Relaxed surfaces of CsC15Nb30O6 (P-31m)

Miller indices refer to the conventional cell with roughly a = 5.4 Å, c = 29.7 Å. A slab's termination, or an adsorbate's site, needn't be the most stable one. Unless it was free, the lattice is the bulk crystal's, which may come from another functional.

A (11-20) slab (60 C, 4 Cs, 120 Nb and 24 O atoms), relaxed in r2SCAN:
208
Lattice="9.4029 0 0 0 29.7073 0 0 0 28.1472" pbc="T T F"
O 3.11 12.047 8.231
O 6.293 12.047 8.231
O 0 12.548 8.632
Nb 1.568 1.395 9.327
Nb 4.701 1.391 9.319
Nb 7.835 1.395 9.327
Nb 1.556 6.343 9.3
Nb 4.701 6.345 9.324
Nb 7.847 6.343 9.3
Nb 4.701 11.404 9.29
Nb 1.545 11.453 9.277
Nb 7.858 11.453 9.277
Nb 1.565 21.192 9.347
Nb 4.701 21.184 9.338
Nb 7.838 21.192 9.347
Nb 4.701 26.149 9.339
Nb 1.567 26.15 9.341
Nb 7.835 26.15 9.341
C 0 10.043 9.83
C 0 0.13 9.91
C 3.135 0.129 9.911
C 6.268 0.129 9.911
C 0 5.068 9.883
C 3.127 5.079 9.882
C 6.276 5.079 9.882
C 0 19.937 9.925
C 3.14 19.936 9.915
C 6.263 19.936 9.915
C 0 24.888 9.918
C 3.134 24.885 9.917
C 6.268 24.885 9.917
C 3.167 10.037 10.006
C 6.236 10.037 10.006
Cs 0 14.899 10.443
Nb 4.701 3.848 10.781
Nb 1.568 3.854 10.789
Nb 7.834 3.854 10.789
Nb 1.562 8.818 10.782
Nb 4.701 8.822 10.832
Nb 7.841 8.818 10.782
Nb 4.701 23.648 10.798
Nb 1.566 23.65 10.801
Nb 7.836 23.65 10.801
Nb 1.567 28.607 10.802
Nb 4.701 28.607 10.803
Nb 7.836 28.607 10.802
O 4.701 12.406 10.95
O 1.567 12.414 10.997
O 7.836 12.414 10.997
Nb 1.584 18.824 10.973
Nb 4.701 18.816 10.978
Nb 7.819 18.824 10.973
O 0 17.567 11.734
Nb 0 6.264 11.842
Nb 3.137 6.266 11.846
Nb 6.266 6.266 11.846
O 3.138 17.561 11.75
O 6.265 17.561 11.75
Nb 0 1.317 11.871
Nb 3.135 1.316 11.87
Nb 6.268 1.316 11.87
Nb 0 11.163 11.887
Nb 3.113 11.188 11.909
Nb 6.289 11.188 11.909
Nb 0 21.136 11.91
Nb 3.133 21.129 11.905
Nb 6.27 21.129 11.905
Nb 0 26.075 11.884
Nb 3.135 26.073 11.883
Nb 6.268 26.073 11.883
C 1.567 0.028 12.713
C 4.701 0.027 12.713
C 7.836 0.028 12.713
C 1.568 4.975 12.698
C 4.701 4.972 12.695
C 7.835 4.975 12.698
C 1.57 9.869 12.664
C 4.701 9.905 12.701
C 7.833 9.869 12.664
Cs 4.701 14.921 12.741
C 1.567 24.787 12.725
C 4.701 24.785 12.724
C 7.836 24.787 12.725
C 1.572 19.9 12.761
C 4.701 19.897 12.763
C 7.831 19.9 12.761
Nb 0 8.682 13.54
Nb 3.135 8.679 13.547
Nb 6.267 8.679 13.547
Nb 0 3.716 13.553
Nb 3.134 3.713 13.551
Nb 6.269 3.713 13.551
Nb 0 18.586 13.581
Nb 3.131 18.595 13.629
Nb 6.271 18.595 13.629
Nb 0 23.544 13.583
Nb 3.134 23.538 13.583
Nb 6.269 23.538 13.583
Nb 0 28.475 13.569
Nb 3.134 28.474 13.569
Nb 6.269 28.474 13.569
O 0 12.293 13.708
O 3.158 12.307 13.73
O 6.245 12.307 13.73
O 1.544 17.401 14.417
O 4.701 17.414 14.439
O 7.859 17.401 14.417
Nb 1.57 11.113 14.518
Nb 7.833 11.113 14.518
Nb 1.567 1.233 14.579
Nb 4.701 1.232 14.579
Nb 7.836 1.233 14.579
Nb 1.567 6.169 14.564
Nb 4.701 6.163 14.565
Nb 7.836 6.169 14.564
Nb 4.701 11.121 14.567
Nb 1.566 21.029 14.601
Nb 4.701 21.025 14.607
Nb 7.837 21.029 14.601
Nb 1.568 25.994 14.596
Nb 4.701 25.991 14.594
Nb 7.835 25.994 14.596
C 0 4.922 15.423
C 3.134 4.92 15.423
C 6.269 4.92 15.423
C 0 9.811 15.384
C 3.13 9.807 15.386
C 6.273 9.807 15.386
Cs 0 14.786 15.406
C 0 19.803 15.446
C 3.134 24.732 15.449
C 6.269 24.732 15.449
C 0 29.68 15.434
C 3.134 29.679 15.434
C 6.269 29.679 15.434
C 3.132 19.838 15.483
C 6.271 19.838 15.483
C 0 24.735 15.452
Nb 1.568 8.578 16.242
Nb 4.701 8.571 16.237
Nb 7.834 8.578 16.242
Nb 1.588 18.52 16.238
Nb 7.815 18.52 16.238
Nb 1.566 3.634 16.264
Nb 4.701 3.632 16.263
Nb 7.837 3.634 16.264
Nb 4.701 18.545 16.26
Nb 1.565 23.441 16.302
Nb 4.701 23.443 16.306
Nb 7.838 23.441 16.302
Nb 1.566 28.391 16.277
Nb 4.701 28.391 16.276
Nb 7.837 28.391 16.277
O 1.563 12.146 16.397
O 4.701 12.14 16.413
O 7.839 12.146 16.397
Nb 0 10.891 17.169
Nb 3.117 10.883 17.175
Nb 6.286 10.883 17.175
O 0 17.301 17.197
O 3.134 17.293 17.15
O 6.269 17.293 17.15
Nb 0 1.1 17.345
Nb 3.134 1.1 17.345
Nb 6.269 1.1 17.345
Nb 0 6.06 17.349
Nb 3.135 6.057 17.346
Nb 6.268 6.057 17.346
Nb 0 20.885 17.315
Nb 3.14 20.89 17.366
Nb 6.263 20.89 17.366
Nb 0 25.859 17.366
Nb 3.133 25.853 17.358
Nb 6.27 25.853 17.358
Cs 4.701 14.808 17.704
C 1.535 19.67 18.141
C 7.868 19.67 18.141
C 1.567 4.822 18.23
C 4.701 4.82 18.229
C 7.836 4.822 18.23
C 1.562 9.771 18.232
C 4.701 9.77 18.222
C 7.841 9.771 18.232
C 1.567 29.578 18.237
C 4.701 29.577 18.237
C 7.836 29.578 18.237
C 4.701 19.664 18.318
C 1.574 24.628 18.265
C 4.701 24.639 18.264
C 7.829 24.628 18.265
Nb 0 3.558 18.808
Nb 3.134 3.557 18.807
Nb 6.269 3.557 18.807
Nb 0 8.523 18.809
Nb 3.136 8.515 18.8
Nb 6.267 8.515 18.8
Nb 0 23.363 18.823
Nb 3.145 23.364 18.847
Nb 6.257 23.364 18.847
Nb 0 28.317 18.828
Nb 3.133 28.312 18.82
Nb 6.269 28.312 18.82
Nb 0 18.303 18.857
Nb 3.156 18.254 18.871
Nb 6.247 18.254 18.871
O 4.701 17.159 19.515
O 1.592 17.661 19.916
O 7.811 17.661 19.916

A (10-10) slab (45 C, 3 Cs, 90 Nb and 18 O atoms), relaxed in r2SCAN:
156
Lattice="5.4287 0 0 0 29.7073 0 0 0 28.9346" pbc="T T F"
C 0.097 9.827 8.201
C 5.332 19.88 8.201
C 0 0 8.266
Nb 1.745 1.137 8.259
Nb 3.705 3.759 8.265
C 0.027 4.888 8.263
Nb 1.743 6.03 8.254
Nb 3.844 8.599 8.328
O 3.467 12.22 8.323
O 1.962 17.487 8.323
Nb 1.585 21.108 8.328
Nb 3.686 23.677 8.254
C 5.402 24.819 8.263
Nb 1.724 25.948 8.265
Nb 3.684 28.57 8.259
Nb 1.825 11.106 8.488
Nb 3.604 18.601 8.488
Nb 4.498 1.271 9.713
Nb 0.955 3.627 9.715
C 2.743 4.906 9.745
Nb 4.536 6.18 9.71
Nb 1.012 8.572 9.726
C 2.794 9.752 9.744
Nb 4.495 11.113 9.651
Nb 0.934 18.594 9.651
C 2.634 19.955 9.744
Nb 4.417 21.136 9.726
Nb 0.893 23.527 9.71
C 2.686 24.802 9.745
Nb 4.474 26.08 9.715
Nb 0.931 28.436 9.713
C 2.714 0 9.752
O 0.908 12.236 9.805
O 4.521 17.471 9.805
Cs 2.714 14.854 9.947
C 0 0 11.316
Nb 1.799 1.214 11.311
Nb 3.665 3.703 11.318
C 0.039 4.913 11.319
Nb 1.835 6.123 11.301
Nb 3.717 8.64 11.342
C 0.084 9.823 11.31
Nb 1.91 11.063 11.325
Nb 3.519 18.644 11.325
C 5.345 19.884 11.31
Nb 1.712 21.067 11.342
Nb 3.594 23.584 11.301
C 5.389 24.795 11.319
Nb 1.764 26.004 11.318
Nb 3.629 28.493 11.311
O 3.674 12.205 11.352
O 1.755 17.502 11.352
C 2.714 0 12.9
Nb 4.519 1.238 12.891
Nb 0.959 3.688 12.892
C 2.758 4.922 12.902
Nb 4.558 6.155 12.885
Nb 1.001 8.646 12.909
C 2.802 9.828 12.916
Nb 4.602 11.077 12.917
O 0.994 12.198 12.91
O 4.435 17.51 12.91
Nb 0.826 18.63 12.917
C 2.627 19.879 12.916
Nb 4.428 21.061 12.909
Nb 0.871 23.552 12.885
C 2.671 24.785 12.902
Nb 4.47 26.019 12.892
Nb 0.91 28.47 12.891
C 0 0 14.467
Nb 1.8 1.235 14.467
Nb 3.676 3.693 14.467
C 0.044 4.927 14.467
Nb 1.851 6.151 14.467
Nb 3.736 8.626 14.467
C 0.09 9.827 14.467
Nb 1.872 11.104 14.467
O 3.703 12.219 14.467
Cs 0 14.854 14.467
O 1.725 17.489 14.467
Nb 3.557 18.603 14.467
C 5.339 19.88 14.467
Nb 1.692 21.081 14.467
Nb 3.578 23.556 14.467
C 5.384 24.78 14.467
Nb 1.753 26.014 14.467
Nb 3.629 28.472 14.467
C 2.714 0 16.034
Nb 4.519 1.238 16.044
Nb 0.959 3.688 16.042
C 2.758 4.922 16.033
Nb 4.558 6.155 16.049
Nb 1.001 8.646 16.025
C 2.802 9.828 16.018
Nb 4.602 11.077 16.018
O 0.994 12.198 16.025
O 4.435 17.51 16.025
Nb 0.826 18.63 16.018
C 2.627 19.879 16.018
Nb 4.428 21.061 16.025
Nb 0.871 23.552 16.049
C 2.671 24.785 16.033
Nb 4.47 26.019 16.042
Nb 0.91 28.47 16.044
C 0 0 17.618
Nb 1.799 1.214 17.624
Nb 3.665 3.703 17.616
C 0.039 4.913 17.616
Nb 1.835 6.123 17.634
Nb 3.717 8.64 17.592
C 0.084 9.823 17.624
Nb 1.91 11.063 17.609
O 3.674 12.205 17.582
O 1.755 17.502 17.582
Nb 3.519 18.644 17.609
C 5.345 19.884 17.624
Nb 1.712 21.067 17.592
Nb 3.594 23.584 17.634
C 5.389 24.795 17.616
Nb 1.764 26.004 17.616
Nb 3.629 28.493 17.624
Cs 2.714 14.854 18.988
O 0.908 12.236 19.129
O 4.521 17.471 19.129
C 2.714 0 19.182
Nb 4.498 1.271 19.222
Nb 0.955 3.627 19.22
C 2.743 4.906 19.189
Nb 4.536 6.18 19.225
Nb 1.012 8.572 19.208
C 2.794 9.752 19.191
C 2.634 19.955 19.191
Nb 4.417 21.136 19.208
Nb 0.893 23.527 19.225
C 2.686 24.802 19.189
Nb 4.474 26.08 19.22
Nb 0.931 28.436 19.222
Nb 4.495 11.113 19.284
Nb 0.934 18.594 19.284
Nb 1.825 11.106 20.446
Nb 3.604 18.601 20.446
Nb 3.844 8.599 20.607
O 3.467 12.22 20.612
O 1.962 17.487 20.612
Nb 1.585 21.108 20.607
C 0 0 20.668
Nb 1.745 1.137 20.676
Nb 3.705 3.759 20.67
C 0.027 4.888 20.671
Nb 1.743 6.03 20.681
C 0.097 9.827 20.734
C 5.332 19.88 20.734
Nb 3.686 23.677 20.681
C 5.402 24.819 20.671
Nb 1.724 25.948 20.67
Nb 3.684 28.57 20.676
